Relaxed crystal structures

YBeO2F (C2221), relaxed in r2SCAN:
{"group": "C222_1", "cell": {"a": 15.143, "b": 3.808, "c": 3.74}, "sites": [["Y", "4a", 0.8532, 0, 0], ["Be", "4b", 0, 0.7182, 0.25], ["O", "4a", 0.0639, 0, 0], ["O", "4a", 0.4327, 0, 0], ["F", "4a", 0.2501, 0, 0]]}

LiY2PO6 (P21/c), relaxed in r2SCAN:
{"group": "P2_1/n", "cell": {"a": 5.135, "b": 5.331, "c": 7.267, "beta": 90.22}, "sites": [["Y", "4e", 0.9873, 0.0595, 0.251], ["Li", "2b", 0.5, 0, 0], ["P", "2c", 0, 0.5, 0], ["O", "4e", 0.08, 0.4789, 0.2279], ["O", "4e", 0.7297, 0.3191, 0.0391], ["O", "4e", 0.8208, 0.769, 0.0447]]}

YBeO2F (Cmcm), relaxed in r2SCAN:
{"group": "Cmcm", "cell": {"a": 3.671, "b": 6.538, "c": 9.668}, "sites": [["Y", "4a", 0, 0, 0], ["Be", "4c", 0, 0.2766, 0.25], ["O", "8f", 0, 0.3357, 0.0979], ["F", "4c", 0, 0.0354, 0.25]]}
